Relaxed structures from a DFT study of interstitial H in amorphous In-Ga-Zn oxide (In:Ga:Zn = 10:1:1)

They can include metastable forms and reference structures, such as a clean host or a free molecule. Learned potentials proposed many of the starting structures, and made any amorphous part.

A periodic cell (Ga6HIn60O105Zn6, charge +1), relaxed in r2SCAN:
178
Lattice="13.3438 0 0 0 13.3438 0 0 0 13.3438" pbc="T T T"
O 6.011 0.903 0.246
O 3.317 1.608 0.225
In 8.34 6.952 0.174
In 11.898 1.468 0.313
O 4.205 5.938 0.289
O 0.383 2.566 0.356
O 9.287 8.959 0.449
O 6.503 9.149 0.421
Ga 11.147 9.284 0.445
In 3.39 3.853 0.598
O 6.957 5.394 0.558
O 8.069 12.041 0.654
O 1.247 10.688 0.862
O 11.472 11.099 0.855
O 4.035 11.802 0.851
O 12.872 5.12 1.107
In 6.673 2.958 1.166
O 10.706 2.893 1.282
Ga 1.783 8.94 1.268
In 5.273 10.287 1.623
In 11.149 6.044 1.723
O 11.7 8.118 1.73
O 3.575 9.015 1.684
In 9.929 12.441 1.683
In 4.714 0.238 1.831
Zn 0.281 3.56 1.963
In 5.364 5.816 2.013
O 11.973 0.158 2.143
In 13.22 11.739 2.077
O 5.024 3.751 2.155
O 9.078 6.835 2.232
O 2.162 4.201 2.321
In 9.299 8.827 2.781
O 6.267 1.325 2.905
O 1.359 8.137 2.906
H 2.99 11.012 2.893
O 5.849 11.91 2.946
O 9.139 0.504 3.013
In 9.74 2.519 3.043
O 7.9 3.557 3.028
O 9.407 10.869 2.986
O 3.222 1.003 3.076
O 3.828 6.425 3.347
O 10.511 4.753 3.356
In 1.683 5.999 3.417
O 6.655 6.239 3.568
O 5.468 9.116 3.627
O 12.579 10.405 3.555
O 0.235 2.732 3.704
O 12.986 6.136 3.836
In 12.735 8.303 3.763
In 3.378 8.594 3.769
O 3.109 10.864 3.849
O 0.75 12.717 3.824
In 8.575 5.442 3.861
In 7.426 13.12 3.894
In 2.522 2.854 3.966
In 12.484 0.821 4.182
O 10.722 8.38 4.333
In 6.293 2.842 4.366
Zn 10.665 10.811 4.413
In 12.215 4.232 4.482
Ga 6.513 7.829 4.456
O 8.083 8.707 4.619
In 2.741 13.046 4.599
O 11.016 2.354 4.717
In 5.356 10.932 4.781
O 4.403 3.531 4.9
O 1.993 4.747 5.221
O 11.558 12.386 5.158
O 2.681 7.414 5.332
In 4.02 5.699 5.388
In 0.097 11.261 5.405
O 7.17 1.167 5.581
O 7.141 11.733 5.578
O 2.53 1.621 5.722
O 0.241 9.112 5.719
O 8.91 6.303 5.776
Ga 9.528 8.215 5.764
O 4.471 12.581 5.75
O 7.437 3.933 5.865
O 5.705 7.112 5.953
O 4.362 9.764 6.245
O 9.879 10.242 6.166
O 12.966 1.075 6.268
O 1.795 12.182 6.349
O 12.329 4.447 6.532
Zn 0.839 5.166 6.79
In 3.831 2.882 6.916
In 11.447 2.214 6.998
In 8.338 2.262 7.003
In 6.937 5.643 6.978
In 1.876 8.268 6.97
In 5.956 13.341 7.049
In 10.785 12.198 7.146
O 9.891 0.727 7.198
O 4.667 4.851 7.221
O 10.546 7.72 7.241
In 8.092 10.693 7.202
In 1.327 0.762 7.274
In 10.447 5.592 7.345
In 12.255 8.805 7.378
O 12.516 11.029 7.42
In 3.431 11.247 7.432
O 0.258 7.071 7.58
O 5.515 1.962 7.656
O 9.992 3.53 7.686
In 5.357 8.547 7.687
O 7.477 8.845 7.874
O 1.871 9.986 8.24
O 3.442 7.71 8.283
O 2.558 2.042 8.435
O 7.021 12.085 8.398
O 1.899 5.049 8.488
O 8.505 5.684 8.487
O 4.356 12.753 8.512
O 6.046 6.748 8.678
O 9.676 11.168 8.712
O 12.236 1.883 9.027
O 7.824 2.55 8.996
In 4.045 5.858 9.034
O 11.541 5.566 9.149
O 4.633 10.045 9.105
O 1.206 12.957 9.087
In 0.28 11.018 9.298
In 0.25 6.125 9.511
O 12.449 9.142 9.478
In 5.778 2.769 9.587
Ga 8.366 4.196 9.62
In 7.823 7.473 9.568
In 3.101 0.361 9.908
In 11.515 3.58 9.932
Zn 8.576 12.162 9.921
In 2.104 3.471 10.023
O 4.094 4.023 10.011
In 2.923 9.11 9.971
In 5.628 11.718 10.122
In 10.545 9.734 10.159
O 12.077 12.159 10.243
In 13.162 0.65 10.415
O 0.189 4.145 10.436
O 9.644 7.896 10.427
O 6.766 4.411 10.488
O 1.678 7.416 10.508
O 4.851 1.287 10.674
O 9.725 4.422 10.808
O 1.692 1.584 11
Zn 10.716 6.357 10.951
O 4.485 6.765 11.042
O 7.297 12.953 11.025
O 6.731 10.1 11.08
O 1.335 10.285 11.061
O 3.762 12.154 11.183
O 12.592 6.505 11.504
O 9.596 11.08 11.469
In 0.143 8.489 11.588
O 7.189 7.148 11.696
In 5.584 8.549 11.9
O 11.618 2.98 12.008
In 5.79 5.333 12.045
O 3.629 9.18 12.03
O 11.777 9.539 12.092
In 11.469 11.936 12.216
In 2.754 6.715 12.305
Ga 4.789 1.633 12.425
O 2.101 4.654 12.371
O 13.158 0.077 12.523
In 13.294 4.511 12.516
In 2.772 11.062 12.63
In 8.016 10.405 12.742
In 7.992 0.409 12.792
O 5.192 3.415 12.767
Zn 1.54 1.268 12.927
In 9.803 3.72 12.86
O 10.251 0.173 13.081
O 8.182 2.481 13.155
O 10.087 5.802 13.161
O 1.277 7.84 13.275

A periodic cell (Ga6HIn60O105Zn6, charge +1), relaxed in HSE06:
178
Lattice="13.3438 0 0 0 13.3438 0 0 0 13.3438" pbc="T T T"
O 3.299 1.66 0.213
In 8.352 6.96 0.16
O 5.992 0.925 0.258
In 11.886 1.472 0.314
O 4.216 5.961 0.305
O 0.355 2.569 0.36
O 9.281 8.959 0.43
O 6.489 9.188 0.42
Ga 11.141 9.295 0.436
In 3.402 3.882 0.606
O 6.958 5.439 0.551
O 8.076 12.056 0.644
O 11.48 11.108 0.833
O 4.055 11.809 0.842
O 1.266 10.706 0.875
O 12.856 5.121 1.109
In 6.666 2.947 1.178
O 10.671 2.865 1.28
Ga 1.787 8.952 1.278
In 5.27 10.299 1.635
In 11.145 6.05 1.704
O 11.677 8.124 1.728
O 3.575 9.041 1.705
In 9.927 12.444 1.681
In 4.723 0.232 1.842
Zn 0.304 3.568 1.959
In 5.372 5.824 2.017
O 11.979 0.148 2.147
O 5.043 3.77 2.147
In 13.218 11.734 2.087
O 9.091 6.844 2.218
O 2.178 4.199 2.337
In 9.332 8.816 2.775
O 6.263 1.333 2.924
O 1.37 8.123 2.904
H 2.999 10.99 2.915
O 9.12 0.485 3.021
In 9.735 2.497 3.044
O 9.464 10.843 2.953
O 5.847 11.915 2.958
O 3.234 0.989 3.079
O 7.911 3.553 3.053
O 10.521 4.765 3.338
In 1.694 5.99 3.425
O 3.834 6.422 3.362
O 6.675 6.257 3.543
O 5.468 9.12 3.649
O 12.618 10.392 3.556
O 0.238 2.745 3.705
In 8.589 5.454 3.828
O 13.011 6.135 3.848
In 12.752 8.293 3.765
In 3.387 8.583 3.767
O 0.752 12.716 3.832
O 3.117 10.856 3.868
In 7.411 13.136 3.919
In 2.527 2.847 3.966
In 12.498 0.819 4.186
O 10.745 8.405 4.334
In 6.297 2.845 4.382
Zn 10.678 10.794 4.419
In 12.205 4.228 4.467
Ga 6.522 7.827 4.456
O 8.107 8.68 4.598
In 2.746 13.038 4.596
O 11.025 2.341 4.688
In 5.359 10.935 4.792
O 4.404 3.523 4.896
O 2.006 4.762 5.222
O 11.58 12.371 5.169
In 4.014 5.702 5.398
O 2.718 7.444 5.354
In 0.102 11.246 5.408
O 7.155 1.163 5.607
O 7.143 11.727 5.575
O 2.534 1.613 5.707
Ga 9.544 8.194 5.745
O 0.239 9.103 5.732
O 8.916 6.281 5.755
O 4.47 12.579 5.756
O 7.393 3.913 5.9
O 5.723 7.098 5.949
O 9.855 10.245 6.173
O 12.979 1.114 6.266
O 4.409 9.785 6.281
O 1.8 12.169 6.341
O 12.311 4.47 6.502
Zn 0.818 5.168 6.777
In 3.833 2.876 6.899
In 11.434 2.188 7.005
In 8.335 2.256 7.007
In 6.95 5.642 6.966
In 1.875 8.257 6.985
In 10.773 12.166 7.137
In 5.936 13.336 7.064
In 1.333 0.739 7.249
O 9.896 0.704 7.191
O 4.631 4.846 7.218
O 10.572 7.69 7.202
In 8.078 10.69 7.212
In 10.455 5.568 7.336
In 12.258 8.793 7.386
O 12.512 11.016 7.42
In 3.429 11.233 7.435
O 9.979 3.516 7.611
O 0.264 7.083 7.606
O 5.474 1.938 7.68
In 5.352 8.536 7.702
O 7.456 8.857 7.898
O 1.881 9.977 8.238
O 3.443 7.696 8.296
O 2.548 2.022 8.399
O 7.003 12.079 8.397
O 1.864 5.04 8.478
O 8.506 5.676 8.482
O 4.341 12.727 8.521
O 6.053 6.732 8.664
O 9.666 11.163 8.715
O 7.796 2.571 8.98
In 4.057 5.853 9.039
O 12.2 1.886 9.052
O 11.553 5.529 9.138
O 4.629 10.021 9.13
O 1.2 12.949 9.069
In 0.282 11.004 9.293
In 0.26 6.117 9.521
O 12.436 9.153 9.471
In 5.755 2.774 9.587
Ga 8.343 4.2 9.628
In 7.825 7.468 9.553
In 3.1 0.351 9.904
In 2.081 3.445 9.945
Zn 8.565 12.16 9.926
In 11.533 3.58 9.974
O 4.057 4.016 9.983
In 2.921 9.101 9.978
In 5.617 11.702 10.126
In 10.549 9.741 10.17
O 12.091 12.137 10.251
In 13.159 0.629 10.389
O 9.649 7.898 10.379
O 0.209 4.144 10.463
O 6.742 4.41 10.491
O 1.682 7.413 10.52
O 4.823 1.314 10.686
O 9.715 4.402 10.799
Zn 10.724 6.361 10.906
O 1.682 1.578 10.959
O 7.292 12.963 11.031
O 4.492 6.758 11.057
O 6.724 10.125 11.104
O 1.344 10.273 11.051
O 3.758 12.157 11.183
O 12.594 6.509 11.484
O 9.601 11.075 11.475
In 0.152 8.489 11.589
O 7.197 7.175 11.684
In 5.594 8.564 11.905
O 11.61 3.021 12.035
O 3.646 9.188 12.026
In 5.803 5.351 12.059
O 11.782 9.518 12.089
In 11.457 11.959 12.213
In 2.763 6.718 12.315
Ga 4.775 1.667 12.435
O 2.087 4.696 12.447
O 13.12 0.113 12.488
In 13.301 4.525 12.531
In 2.793 11.055 12.629
In 8.014 10.419 12.75
In 7.974 0.417 12.794
O 5.198 3.442 12.776
Zn 1.528 1.326 12.89
In 9.791 3.719 12.865
O 10.243 0.178 13.088
O 8.17 2.483 13.171
O 10.072 5.789 13.165
O 1.3 7.87 13.268

A periodic cell (Ga6HIn60O105Zn6, charge -1), relaxed in r2SCAN:
178
Lattice="13.3438 0 0 0 13.3438 0 0 0 13.3438" pbc="T T T"
O 5.995 0.914 0.19
O 3.304 1.645 0.248
In 8.363 6.933 0.17
In 11.9 1.46 0.318
O 4.235 5.988 0.309
O 0.379 2.564 0.375
O 6.425 9.215 0.446
O 9.24 8.956 0.464
Ga 11.104 9.292 0.45
O 6.968 5.396 0.564
O 8.064 12.095 0.632
In 3.407 3.914 0.66
O 4.028 11.844 0.721
O 1.17 10.686 0.818
O 11.436 11.11 0.848
In 6.669 2.998 1.148
O 12.863 5.117 1.119
Ga 1.718 8.957 1.248
O 10.723 2.906 1.29
O 3.518 8.944 1.572
O 11.683 8.124 1.72
In 5.113 10.315 1.653
In 9.907 12.466 1.669
In 4.694 0.235 1.782
In 11.155 6.04 1.759
Zn 0.269 3.564 1.98
O 11.954 0.157 2.14
In 5.404 5.929 2.052
In 13.201 11.732 2.076
O 5.068 3.845 2.189
O 9.105 6.81 2.216
O 2.15 4.17 2.361
O 6.245 1.407 2.812
In 9.271 8.812 2.778
O 1.312 8.152 2.888
O 9.393 10.864 2.943
O 5.853 11.98 2.867
O 9.138 0.57 2.963
O 7.896 3.626 3.008
O 3.217 0.931 3.089
In 9.729 2.587 3.051
O 3.788 6.429 3.327
O 10.485 4.764 3.403
In 1.682 6.006 3.448
O 5.441 9.088 3.525
O 6.644 6.399 3.625
O 12.531 10.418 3.556
O 0.203 2.719 3.71
In 3.317 8.678 3.707
O 12.969 6.128 3.815
In 12.727 8.315 3.765
O 0.705 12.7 3.821
In 7.401 13.229 3.823
In 8.521 5.516 3.893
O 3.322 10.799 3.949
In 2.484 2.775 3.977
In 12.449 0.813 4.183
In 6.247 2.93 4.285
O 10.734 8.393 4.329
Zn 10.609 10.813 4.4
In 12.202 4.229 4.518
In 2.752 12.821 4.501
O 8.149 8.613 4.583
O 10.988 2.351 4.731
Ga 6.436 8.012 4.664
In 5.381 10.957 4.704
O 4.355 3.526 4.878
O 1.962 4.736 5.239
O 11.494 12.388 5.182
O 2.667 7.419 5.29
In 4.003 5.688 5.38
In 0.023 11.261 5.426
O 7.103 1.296 5.503
O 7.174 11.968 5.489
O 2.565 1.542 5.702
O 0.219 9.119 5.715
O 7.412 3.986 5.823
O 8.951 6.298 5.825
Ga 9.569 8.2 5.769
O 4.435 12.471 5.831
O 5.646 6.987 6.01
O 6.068 9.59 6.133
O 9.74 10.243 6.137
O 12.969 1.136 6.241
O 1.724 12.171 6.335
H 3.446 9.725 6.351
O 12.326 4.525 6.546
Zn 0.843 5.223 6.792
In 8.294 2.288 6.945
In 3.826 2.829 6.882
In 1.928 8.357 6.927
In 11.381 2.119 7.017
In 6.929 5.612 7.016
In 7.833 10.537 7.043
In 5.974 13.319 6.984
In 10.613 12.09 7.134
In 1.327 0.736 7.226
O 9.806 0.683 7.189
O 4.601 4.785 7.237
O 10.589 7.723 7.25
In 10.461 5.58 7.348
In 12.303 8.786 7.422
O 12.428 11.004 7.429
In 3.375 11.224 7.411
O 9.977 3.507 7.63
O 0.334 7.109 7.603
O 5.498 1.914 7.661
In 5.454 8.492 7.794
O 7.573 8.799 8.21
O 3.475 7.725 8.27
O 1.763 9.99 8.327
O 6.972 12.017 8.339
O 2.531 2.035 8.416
O 1.893 5.054 8.509
O 8.524 5.637 8.517
O 4.303 12.743 8.493
O 6.045 6.632 8.731
O 9.614 11.08 8.717
O 7.787 2.558 8.948
O 12.195 1.874 9.036
In 4.01 5.847 9.024
O 4.592 10.05 9.028
O 1.147 12.972 9.072
O 11.554 5.562 9.163
In 0.2 11.033 9.322
In 0.265 6.128 9.523
O 12.392 9.131 9.523
In 5.752 2.765 9.574
Ga 8.362 4.154 9.64
In 7.841 7.362 9.675
In 3.061 0.348 9.883
In 11.54 3.584 9.943
Zn 8.501 12.096 9.854
In 2.108 3.451 9.996
In 2.884 9.124 9.955
O 4.09 4.03 10.051
In 5.58 11.72 10.075
In 10.445 9.678 10.152
O 12.025 12.196 10.251
In 13.142 0.658 10.428
O 0.212 4.136 10.454
O 1.666 7.428 10.516
O 6.786 4.351 10.559
O 9.648 7.822 10.566
O 4.793 1.307 10.673
O 9.733 4.374 10.811
O 7.28 12.992 10.946
O 1.681 1.585 11.004
Zn 10.745 6.317 11.025
O 4.471 6.773 11.048
O 6.633 10.157 11.129
O 1.266 10.305 11.091
O 3.698 12.115 11.117
O 12.619 6.478 11.522
O 9.534 11.044 11.486
In 0.105 8.5 11.584
O 7.148 7.159 11.746
In 5.539 8.574 11.949
O 11.64 2.975 12.014
O 3.57 9.175 11.996
In 5.766 5.347 12.056
O 11.729 9.533 12.098
In 11.411 11.919 12.201
In 2.752 6.762 12.333
Ga 4.752 1.67 12.421
O 2.109 4.698 12.44
O 13.16 0.074 12.529
In 13.319 4.515 12.535
In 2.711 11.068 12.604
In 7.966 0.424 12.732
O 5.17 3.441 12.8
In 7.945 10.423 12.78
Zn 1.538 1.275 12.935
In 9.819 3.703 12.867
O 10.246 0.194 13.052
O 8.182 2.487 13.147
O 10.11 5.786 13.152
O 1.217 7.834 13.271

A periodic cell (Ga6HIn60O105Zn6, charge -1), relaxed in HSE06:
178
Lattice="13.3438 0 0 0 13.3438 0 0 0 13.3438" pbc="T T T"
O 5.978 0.931 0.203
O 3.292 1.686 0.238
In 8.371 6.941 0.162
In 11.889 1.467 0.322
O 4.248 6.006 0.318
O 0.356 2.566 0.383
O 6.415 9.251 0.435
Ga 11.099 9.302 0.446
O 9.234 8.956 0.454
O 6.971 5.436 0.561
O 8.073 12.104 0.621
In 3.419 3.937 0.668
O 4.034 11.844 0.724
O 1.185 10.705 0.831
O 11.441 11.119 0.832
O 12.841 5.112 1.119
In 6.66 2.984 1.16
O 10.683 2.88 1.287
Ga 1.721 8.972 1.259
O 3.517 8.968 1.59
In 11.15 6.044 1.745
O 11.66 8.129 1.723
In 5.114 10.321 1.661
In 9.904 12.469 1.669
In 4.694 0.228 1.79
Zn 0.291 3.575 1.98
O 11.957 0.15 2.148
In 5.404 5.932 2.057
In 13.197 11.728 2.086
O 5.081 3.859 2.178
O 9.12 6.819 2.207
O 2.166 4.168 2.375
O 6.235 1.414 2.831
In 9.297 8.805 2.776
O 1.32 8.149 2.889
O 9.439 10.846 2.921
O 5.843 11.984 2.878
O 9.113 0.554 2.968
O 7.902 3.618 3.032
O 3.221 0.914 3.092
In 9.724 2.567 3.054
O 3.791 6.427 3.339
O 10.49 4.769 3.388
In 1.693 6.003 3.457
O 5.441 9.098 3.529
O 6.664 6.41 3.597
O 12.565 10.407 3.56
O 0.204 2.732 3.716
In 3.322 8.679 3.709
O 12.989 6.13 3.812
In 12.74 8.306 3.769
O 0.701 12.7 3.829
In 7.38 13.24 3.841
In 8.532 5.524 3.863
In 2.491 2.769 3.973
O 3.324 10.794 3.974
In 12.463 0.813 4.191
In 6.252 2.931 4.303
O 10.752 8.431 4.335
Zn 10.623 10.795 4.406
In 12.191 4.227 4.508
In 2.75 12.809 4.497
Ga 6.444 8.011 4.648
O 8.164 8.593 4.566
O 10.997 2.334 4.706
In 5.371 10.956 4.714
O 4.357 3.517 4.869
O 1.975 4.759 5.236
O 11.51 12.369 5.201
O 2.701 7.449 5.305
In 4 5.692 5.386
In 0.024 11.246 5.432
O 7.096 1.296 5.524
O 7.149 11.972 5.491
O 2.56 1.545 5.691
O 0.219 9.111 5.728
O 8.951 6.282 5.807
Ga 9.578 8.189 5.757
O 4.427 12.47 5.841
O 7.373 3.975 5.852
O 5.666 6.973 5.991
O 6.071 9.58 6.126
O 9.707 10.245 6.146
O 12.97 1.163 6.251
O 1.721 12.163 6.329
H 3.475 9.722 6.373
O 12.316 4.588 6.509
Zn 0.833 5.236 6.78
In 8.284 2.294 6.946
In 3.827 2.824 6.864
In 1.931 8.352 6.937
In 11.353 2.061 7.036
In 6.973 5.637 6.991
In 7.809 10.533 7.042
In 5.959 13.312 6.992
In 10.604 12.052 7.138
O 9.795 0.646 7.196
In 1.331 0.721 7.205
O 4.547 4.78 7.227
O 10.613 7.698 7.214
In 10.479 5.561 7.341
In 12.309 8.773 7.433
O 12.425 10.983 7.433
In 3.368 11.217 7.412
O 9.974 3.49 7.539
O 0.345 7.126 7.633
O 5.463 1.891 7.676
In 5.445 8.484 7.782
O 7.546 8.808 8.218
O 3.48 7.71 8.274
O 1.773 9.983 8.33
O 6.961 12.011 8.337
O 2.525 2.011 8.386
O 1.862 5.048 8.505
O 8.537 5.636 8.516
O 4.294 12.715 8.505
O 6.057 6.621 8.7
O 9.625 11.071 8.739
O 7.762 2.588 8.929
In 4.026 5.839 9.02
O 4.592 10.027 9.036
O 12.154 1.869 9.069
O 1.147 12.964 9.057
O 11.568 5.525 9.161
In 0.208 11.018 9.322
In 0.274 6.121 9.534
O 12.391 9.137 9.523
In 5.731 2.772 9.568
Ga 8.337 4.166 9.65
In 7.843 7.368 9.658
In 3.067 0.339 9.88
In 2.088 3.427 9.924
Zn 8.494 12.089 9.858
In 11.559 3.583 9.988
O 4.055 4.02 10.018
In 2.887 9.109 9.954
In 5.571 11.697 10.073
In 10.461 9.684 10.173
O 12.048 12.17 10.265
In 13.145 0.635 10.407
O 0.233 4.13 10.481
O 1.674 7.423 10.527
O 9.657 7.823 10.52
O 6.757 4.357 10.556
O 4.775 1.332 10.681
O 9.722 4.347 10.804
O 1.676 1.577 10.967
Zn 10.75 6.32 10.999
O 7.281 12.989 10.958
O 4.481 6.763 11.057
O 6.636 10.17 11.14
O 1.285 10.293 11.086
O 3.706 12.124 11.125
O 12.624 6.48 11.508
O 9.547 11.036 11.502
In 0.119 8.499 11.588
O 7.161 7.18 11.732
In 5.554 8.583 11.947
O 11.634 3.02 12.046
O 3.594 9.181 11.982
In 5.781 5.362 12.073
O 11.74 9.511 12.103
In 11.402 11.944 12.205
In 2.764 6.762 12.34
Ga 4.743 1.698 12.428
O 13.123 0.111 12.5
In 13.325 4.529 12.55
O 2.095 4.737 12.514
In 2.735 11.055 12.6
In 7.948 0.43 12.736
O 5.175 3.462 12.807
In 7.946 10.434 12.783
Zn 1.529 1.331 12.903
In 9.804 3.704 12.873
O 10.239 0.2 13.063
O 8.167 2.489 13.158
O 10.094 5.779 13.15
O 1.245 7.862 13.263

A periodic cell (Ga6HIn60O105Zn6, charge +1), relaxed in r2SCAN:
178
Lattice="13.3438 0 0 0 13.3438 0 0 0 13.3438" pbc="T T T"
O 6.032 0.922 0.226
O 3.317 1.616 0.187
In 8.339 6.951 0.197
In 11.912 1.459 0.291
O 0.402 2.549 0.335
O 4.178 5.934 0.298
O 6.495 9.163 0.43
Ga 11.143 9.284 0.436
O 9.282 8.966 0.458
In 3.391 3.845 0.551
O 6.933 5.413 0.583
O 8.097 12.066 0.639
O 4.116 11.823 0.707
O 1.208 10.682 0.78
O 11.474 11.099 0.843
O 12.916 5.106 1.119
In 6.666 2.969 1.171
Ga 1.739 8.947 1.197
O 10.749 2.892 1.288
O 3.554 8.968 1.518
In 5.207 10.296 1.608
In 11.182 6.04 1.741
O 11.719 8.11 1.701
In 9.948 12.451 1.671
In 4.757 0.201 1.792
Zn 0.272 3.501 1.957
In 5.309 5.832 2.035
O 11.994 0.156 2.125
O 5 3.758 2.144
In 13.24 11.729 2.057
O 9.065 6.85 2.247
O 2.174 4.143 2.297
In 9.258 8.85 2.777
O 6.27 1.347 2.896
O 1.332 8.122 2.856
O 5.911 11.938 2.869
O 9.158 0.517 2.998
O 3.251 0.916 3.037
In 9.743 2.531 3.032
O 7.895 3.564 3.024
O 9.409 10.887 2.983
O 10.495 4.746 3.349
In 1.633 5.958 3.261
O 3.736 6.492 3.353
O 12.589 10.394 3.537
O 6.597 6.221 3.602
In 3.304 8.728 3.602
O 5.479 9.098 3.575
O 0.28 2.739 3.722
In 12.713 8.296 3.733
In 8.551 5.45 3.841
O 12.941 6.127 3.754
O 0.749 12.695 3.802
In 2.605 2.764 3.882
In 7.448 13.13 3.876
O 3.299 10.823 3.959
In 12.505 0.81 4.172
O 10.706 8.385 4.308
In 6.274 2.856 4.361
Zn 10.669 10.803 4.406
In 12.211 4.223 4.464
Ga 6.492 7.841 4.461
In 2.783 12.856 4.486
O 8.076 8.701 4.626
O 11.039 2.347 4.693
In 5.346 10.964 4.685
O 4.37 3.589 4.867
O 11.572 12.373 5.146
O 1.988 5.076 5.23
In 4.012 5.834 5.391
In 0.108 11.23 5.383
O 3.139 7.903 5.508
O 7.144 11.712 5.538
O 7.167 1.163 5.565
O 2.582 1.613 5.662
Ga 9.526 8.184 5.743
O 0.225 9.058 5.702
O 8.915 6.279 5.76
O 4.476 12.546 5.81
O 7.42 3.918 5.865
O 5.774 7.147 6.014
H 4.024 9 5.971
O 9.896 10.223 6.165
O 12.978 1.07 6.256
O 1.803 12.158 6.314
O 4.606 9.764 6.361
O 12.331 4.449 6.512
Zn 0.813 5.185 6.789
In 3.842 2.906 6.876
In 5.971 0.001 7.041
In 11.451 2.192 6.985
In 8.336 2.253 6.989
In 6.948 5.628 6.976
In 1.815 8.216 7.008
In 10.791 12.19 7.13
O 9.889 0.713 7.167
In 1.38 0.75 7.191
O 4.653 4.889 7.191
O 10.533 7.694 7.226
In 8.095 10.682 7.177
In 10.454 5.567 7.33
In 12.208 8.819 7.357
O 12.525 11.012 7.393
In 3.442 11.28 7.426
O 5.522 1.979 7.631
O 9.992 3.511 7.647
O 0.209 7.062 7.59
In 5.457 8.514 7.871
O 7.547 8.844 7.967
O 1.899 9.987 8.199
O 3.463 7.713 8.304
O 2.562 2.047 8.388
O 7.03 12.071 8.38
O 1.889 5.056 8.477
O 8.523 5.653 8.484
O 4.38 12.765 8.518
O 6.085 6.689 8.738
O 9.686 11.168 8.697
O 12.195 1.867 9.024
O 7.833 2.533 8.991
In 4.04 5.846 9.037
O 1.211 12.957 9.031
O 11.538 5.543 9.142
O 4.637 10.064 9.119
In 0.291 11.014 9.265
In 0.24 6.102 9.521
O 12.444 9.142 9.456
In 5.783 2.76 9.573
Ga 8.37 4.173 9.628
In 7.88 7.418 9.607
In 3.096 0.37 9.878
In 11.511 3.566 9.939
Zn 8.578 12.159 9.904
In 2.099 3.461 9.986
O 4.092 4.004 9.983
In 2.918 9.117 9.958
In 5.63 11.743 10.133
In 10.543 9.739 10.153
O 12.084 12.142 10.219
In 13.169 0.632 10.371
O 0.189 4.122 10.427
O 6.775 4.387 10.502
O 1.669 7.412 10.483
O 9.682 7.884 10.454
O 4.856 1.277 10.658
O 9.724 4.42 10.819
O 1.686 1.58 10.964
Zn 10.726 6.333 10.965
O 4.498 6.752 11.049
O 1.327 10.275 11.024
O 7.309 12.975 11.005
O 6.712 10.121 11.099
O 3.728 12.145 11.131
O 12.595 6.483 11.502
O 9.59 11.079 11.462
In 0.128 8.486 11.553
O 7.201 7.15 11.711
In 5.585 8.556 11.92
O 11.626 2.994 12.016
O 3.615 9.162 11.998
In 5.805 5.338 12.052
O 11.772 9.539 12.08
In 11.476 11.93 12.198
O 2.107 4.66 12.34
In 2.756 6.729 12.29
Ga 4.801 1.635 12.407
O 13.168 0.072 12.487
In 13.31 4.503 12.513
In 2.772 11.059 12.598
In 8.011 0.426 12.775
O 5.204 3.419 12.753
In 8.006 10.417 12.753
Zn 1.547 1.245 12.891
In 9.819 3.725 12.88
O 10.269 0.18 13.056
O 8.2 2.492 13.181
O 10.094 5.801 13.19
O 1.234 7.809 13.242
